Relaxed point defects in FeB2 (Pnma)

Each is one defect in a periodic cell, named by the atoms that it adds and removes. Nearby atoms may have rearranged, and its site needn't be the most stable one. Unless it was free, the lattice is the bulk crystal's, which may come from another functional.

One interstitial B atom (B129Fe64, charge +3), relaxed in r2SCAN:
193
Lattice="0 -9.5509 -7.4282 0 9.5509 -7.4282 9.5762 0 -7.4282" pbc="T T T"
B 8.804 -0.321 -20.802
Fe 9.483 -1.193 -19.025
B 7.957 0.331 -18.964
B 7.956 2.063 -18.967
Fe 9.486 3.587 -19.034
B 6.407 -2.059 -18.171
B 6.407 -0.324 -18.17
Fe 7.277 -3.583 -17.178
Fe 7.276 1.201 -17.176
B 8.802 -5.11 -17.114
B 8.8 -2.06 -17.116
B 4.022 -0.325 -17.113
B 8.8 -0.325 -17.116
B 8.802 2.718 -17.111
B 8.814 4.451 -17.109
B 5.566 -2.716 -16.318
Fe 7.087 -1.19 -16.258
B 5.564 0.333 -16.319
B 5.563 2.064 -16.317
Fe 7.092 3.597 -16.252
Fe 9.485 -5.977 -15.323
B 7.962 -4.454 -15.275
B 7.963 -2.719 -15.276
Fe 4.7 -1.192 -15.318
Fe 9.485 -1.197 -15.323
B 3.175 0.332 -15.256
B 7.956 0.335 -15.267
B 3.171 2.063 -15.254
B 7.957 2.066 -15.26
Fe 4.696 3.582 -15.32
Fe 9.483 3.587 -15.32
Fe 9.492 8.365 -15.274
B 7.957 5.087 -15.224
B 7.942 6.843 -15.177
B 6.406 -6.838 -14.459
B 6.408 -5.111 -14.467
B 6.401 -2.068 -14.488
B 6.406 -0.321 -14.472
B 6.406 2.716 -14.46
B 6.401 4.445 -14.45
Fe 4.887 -3.582 -14.393
B 1.639 -2.059 -14.445
B 1.64 -0.323 -14.448
Fe 4.885 1.196 -14.394
Fe 7.277 -8.356 -13.46
Fe 2.493 -3.583 -13.454
Fe 7.28 -3.58 -13.482
B 8.806 -2.051 -13.478
Fe 2.489 1.195 -13.458
Fe 7.275 1.189 -13.464
Fe 7.279 5.968 -13.456
B 8.804 -6.843 -13.397
B 4.014 -5.106 -13.399
B 8.816 -5.122 -13.422
B 4.012 -2.06 -13.404
B 4.007 -0.325 -13.41
B 8.805 -0.314 -13.432
B 4.012 2.716 -13.399
B 8.806 2.714 -13.399
B 4.015 4.447 -13.398
B 8.807 4.442 -13.39
B 8.805 7.489 -13.369
B 5.56 -7.488 -12.599
B 5.564 -4.455 -12.608
B 0.78 -2.717 -12.587
B 5.559 -2.723 -12.608
B 0.777 0.331 -12.59
B 5.55 0.337 -12.609
B 0.778 2.061 -12.597
B 5.559 2.067 -12.604
B 5.559 5.102 -12.598
B 5.561 6.835 -12.594
Fe 7.092 -5.969 -12.54
Fe 2.301 -1.192 -12.537
Fe 7.091 -1.196 -12.534
Fe 2.301 3.583 -12.539
Fe 7.088 3.581 -12.538
Fe 7.087 8.358 -12.533
B 8.187 -2.821 -11.862
Fe 4.696 -5.966 -11.606
Fe 4.676 -1.19 -11.611
Fe 9.488 -1.189 -11.636
B 7.956 0.367 -11.583
Fe 4.695 3.582 -11.606
Fe 9.483 3.575 -11.604
Fe 4.695 8.358 -11.602
B 3.158 -4.453 -11.542
B 7.963 -4.484 -11.522
B 3.147 -2.72 -11.542
B 3.153 0.335 -11.54
B 3.164 2.065 -11.54
B 7.96 2.081 -11.525
B 3.175 5.102 -11.545
B 7.957 5.1 -11.536
B 3.18 6.834 -11.547
B 7.958 6.837 -11.534
B 6.35 -0.287 -10.776
Fe 4.882 -8.354 -10.68
B 1.62 -6.842 -10.745
B 6.406 -6.83 -10.743
B 1.618 -5.11 -10.741
B 6.405 -5.094 -10.744
Fe 0.093 -3.584 -10.679
Fe 4.871 -3.585 -10.679
B 1.612 -2.059 -10.74
B 6.168 -2.059 -10.657
B 1.614 -0.325 -10.739
Fe 0.092 1.198 -10.677
Fe 4.871 1.199 -10.677
B 1.619 2.718 -10.743
B 6.402 2.718 -10.741
B 1.626 4.45 -10.745
B 6.406 4.448 -10.743
Fe 4.884 5.97 -10.68
B 7.831 -1.632 -10.629
Fe 2.489 -8.363 -9.745
B 4.012 -6.839 -9.683
B 4.007 -5.11 -9.681
Fe 2.487 -3.584 -9.747
Fe 7.286 -3.541 -9.749
B 3.989 -2.055 -9.683
B 3.991 -0.315 -9.675
Fe 2.485 1.197 -9.744
Fe 7.27 1.189 -9.743
B 4.011 2.72 -9.682
B 8.803 2.708 -9.684
B 4.019 4.449 -9.683
Fe 2.496 5.97 -9.748
B 4.025 7.493 -9.685
B 8.819 -0.325 -9.602
B 8.844 -2.245 -9.331
B 0.777 -7.496 -8.887
B 0.775 -4.455 -8.893
B 5.565 -4.458 -8.89
B 0.776 -2.718 -8.897
B 5.519 -2.734 -8.863
B 0.772 0.331 -8.89
B 5.536 0.344 -8.876
B 0.775 2.064 -8.887
B 5.559 2.067 -8.885
B 0.802 5.089 -8.876
B 5.564 5.102 -8.889
Fe 2.3 -5.973 -8.825
Fe 2.296 -1.193 -8.821
Fe 7.071 -1.191 -8.824
Fe 2.302 3.584 -8.823
Fe 7.087 3.577 -8.825
B 0.877 6.82 -8.823
Fe 2.31 8.356 -8.823
Fe 4.693 -1.192 -7.888
Fe 4.696 3.582 -7.89
B 3.167 -4.452 -7.829
B 3.163 -2.719 -7.826
B 3.163 0.334 -7.825
B 7.95 0.338 -7.805
B 3.169 2.064 -7.825
B 7.959 2.065 -7.823
B 3.176 5.098 -7.822
B 3.182 6.833 -7.823
Fe 0.095 -8.361 -6.96
B 1.621 -6.84 -7.032
B 1.625 -5.11 -7.034
Fe 0.102 -3.592 -6.981
Fe 4.879 -3.578 -6.965
B 1.623 -2.06 -7.033
B 6.38 -2.055 -6.994
B 1.622 -0.326 -7.03
B 6.386 -0.321 -6.998
Fe 0.095 1.198 -6.97
Fe 4.878 1.194 -6.962
B 1.622 2.716 -7.03
B 1.628 4.444 -7.023
Fe 0.101 5.971 -6.95
Fe 2.493 -3.582 -6.034
B 4.013 -2.061 -5.962
B 4.014 -0.324 -5.963
Fe 2.489 1.194 -6.032
B 4.013 2.715 -5.968
B 0.791 -4.465 -5.192
B 0.787 -2.729 -5.178
B 0.788 0.335 -5.185
B 5.56 0.333 -5.165
B 0.779 2.063 -5.175
B 0.779 5.101 -5.164
Fe 2.301 -1.194 -5.113
Fe 2.299 3.58 -5.109
B 3.171 0.33 -4.115
B 3.17 2.061 -4.112
B 1.645 -2.059 -3.326
B 1.628 -0.33 -3.319
Fe 0.102 -3.565 -3.241
Fe 0.085 1.174 -3.246
B 0.795 0.324 -1.445

One B vacancy (B127Fe64, charge -3), relaxed in r2SCAN:
191
Lattice="0 -9.5509 -7.4282 0 9.5509 -7.4282 9.5762 0 -7.4282" pbc="T T T"
B 8.874 -0.269 -20.742
Fe 9.456 -1.227 -19.012
B 8.039 0.322 -19.011
B 7.963 2.056 -18.962
Fe 9.483 3.579 -19.039
B 6.415 -2.054 -18.177
B 6.436 -0.321 -18.194
Fe 7.273 -3.582 -17.175
Fe 7.272 1.193 -17.173
B 8.804 -5.105 -17.108
B 8.807 -2.052 -17.119
B 4.015 -0.326 -17.109
B 8.816 -0.339 -17.145
B 8.804 2.725 -17.109
B 8.806 4.448 -17.109
B 5.561 -2.713 -16.317
B 5.562 0.329 -16.315
B 5.562 2.057 -16.315
Fe 7.087 3.588 -16.251
Fe 7.086 -1.193 -16.247
Fe 9.482 -5.956 -15.32
B 7.958 -4.445 -15.255
B 7.958 -2.712 -15.258
Fe 4.692 -1.195 -15.323
Fe 9.485 -1.196 -15.316
B 7.956 0.33 -15.262
B 7.956 2.06 -15.258
Fe 4.695 3.584 -15.322
Fe 9.483 3.588 -15.311
B 7.957 5.111 -15.251
Fe 9.486 8.354 -15.314
B 3.152 0.331 -15.235
B 3.157 2.059 -15.24
B 7.963 6.846 -15.243
B 6.415 -6.837 -14.462
B 6.412 -5.106 -14.459
B 6.408 -2.058 -14.463
B 6.407 -0.327 -14.462
B 6.408 2.716 -14.461
B 6.41 4.449 -14.459
Fe 4.881 -3.582 -14.395
B 1.624 -2.034 -14.432
B 1.595 -0.302 -14.424
Fe 4.889 1.194 -14.396
Fe 7.277 -8.354 -13.462
Fe 2.49 -3.593 -13.462
Fe 7.275 -3.582 -13.461
Fe 2.49 1.218 -13.462
Fe 7.277 1.195 -13.46
Fe 7.277 5.967 -13.459
B 8.831 -6.857 -13.384
B 4.015 -5.105 -13.398
B 8.818 -5.119 -13.399
B 4.011 -2.051 -13.401
B 8.804 -2.058 -13.4
B 3.983 -0.318 -13.396
B 8.803 -0.329 -13.399
B 4.002 2.714 -13.403
B 8.804 2.72 -13.398
B 4.014 4.446 -13.401
B 8.804 4.453 -13.395
B 8.849 7.538 -13.386
B 5.568 -7.494 -12.602
B 5.562 -4.445 -12.604
B 0.785 -2.694 -12.598
B 5.558 -2.713 -12.606
B 5.55 0.328 -12.609
B 0.754 1.935 -12.573
B 5.553 2.058 -12.607
B 5.56 5.106 -12.605
B 5.566 6.837 -12.603
Fe 7.092 -5.969 -12.539
Fe 2.314 -1.222 -12.539
Fe 7.089 -1.193 -12.54
Fe 2.303 3.595 -12.544
Fe 7.087 3.582 -12.54
Fe 7.084 8.349 -12.543
Fe 4.697 -5.969 -11.607
Fe 4.699 -1.193 -11.605
Fe 9.483 -1.194 -11.605
B 3.116 0.329 -11.57
B 3.148 2.05 -11.562
Fe 4.694 3.583 -11.608
Fe 9.482 3.578 -11.606
Fe 4.693 8.357 -11.607
B 3.164 -4.444 -11.54
B 7.96 -4.449 -11.542
B 3.161 -2.712 -11.536
B 7.955 -2.716 -11.54
B 7.95 0.33 -11.541
B 7.952 2.061 -11.54
B 3.162 5.104 -11.541
B 7.955 5.108 -11.542
B 3.166 6.836 -11.539
B 7.964 6.838 -11.538
B 1.607 -2.051 -10.765
B 1.587 -0.315 -10.782
B 1.603 2.695 -10.778
Fe 4.882 -8.357 -10.681
B 1.619 -6.835 -10.742
B 6.412 -6.84 -10.747
B 1.619 -5.104 -10.744
B 6.413 -5.107 -10.747
Fe 0.096 -3.597 -10.679
Fe 4.882 -3.582 -10.681
B 6.407 -2.057 -10.745
B 6.403 -0.328 -10.745
Fe 4.87 1.195 -10.685
B 6.403 2.716 -10.748
B 1.62 4.435 -10.75
B 6.408 4.447 -10.747
Fe 4.879 5.97 -10.681
Fe 0.083 1.223 -10.641
Fe 2.489 -8.356 -9.752
Fe 2.482 1.194 -9.752
Fe 7.271 1.195 -9.757
B 4.013 -6.838 -9.68
B 4.014 -5.105 -9.684
Fe 2.489 -3.582 -9.744
Fe 7.276 -3.58 -9.748
B 4.011 -2.056 -9.686
B 8.807 -2.057 -9.676
B 4.003 -0.327 -9.693
B 8.808 -0.327 -9.676
B 4.006 2.714 -9.688
B 8.804 2.717 -9.678
B 4.012 4.445 -9.686
Fe 2.485 5.969 -9.746
B 4.013 7.495 -9.682
B 0.77 -7.495 -8.877
B 0.773 -4.445 -8.889
B 5.56 -4.444 -8.889
B 0.773 -2.714 -8.897
B 5.561 -2.713 -8.889
B 0.755 0.331 -8.898
B 5.557 0.329 -8.895
B 0.763 2.063 -8.889
B 5.558 2.059 -8.895
B 0.772 5.109 -8.887
B 5.558 5.107 -8.889
B 0.775 6.84 -8.882
Fe 2.302 -5.969 -8.83
Fe 2.297 -1.193 -8.828
Fe 7.089 -1.192 -8.823
Fe 2.298 3.585 -8.828
Fe 7.086 3.584 -8.827
Fe 2.3 8.362 -8.821
Fe 4.698 -1.192 -7.893
Fe 4.695 3.581 -7.893
B 3.162 -4.447 -7.827
B 3.164 -2.715 -7.831
B 3.164 0.332 -7.836
B 7.964 0.334 -7.825
B 3.165 2.058 -7.833
B 7.962 2.06 -7.829
B 3.162 5.107 -7.827
B 3.16 6.84 -7.82
Fe 0.069 -8.346 -6.992
B 1.602 -6.857 -7.034
B 1.622 -5.116 -7.027
Fe 0.094 -3.58 -6.965
Fe 4.88 -3.579 -6.967
B 1.62 -2.058 -7.037
B 6.415 -2.054 -7.027
B 1.621 -0.327 -7.038
B 6.422 -0.327 -7.028
Fe 0.093 1.196 -6.964
Fe 4.88 1.195 -6.967
B 1.619 2.716 -7.038
B 1.618 4.449 -7.032
Fe 0.092 5.977 -6.964
Fe 2.488 -3.578 -6.034
B 4.016 -2.057 -5.97
B 4.019 -0.327 -5.969
Fe 2.487 1.194 -6.036
B 4.017 2.715 -5.97
B 0.777 -4.452 -5.176
B 0.772 -2.718 -5.175
B 0.771 0.33 -5.174
B 5.572 0.327 -5.173
B 0.772 2.06 -5.174
B 0.768 5.116 -5.172
Fe 2.299 -1.192 -5.111
Fe 2.3 3.579 -5.111
B 3.167 0.329 -4.111
B 3.167 2.059 -4.11
Fe 0.092 -3.579 -3.253
B 1.62 -2.056 -3.314
B 1.62 -0.328 -3.311
Fe 0.089 1.195 -3.251
B 0.766 0.34 -1.44
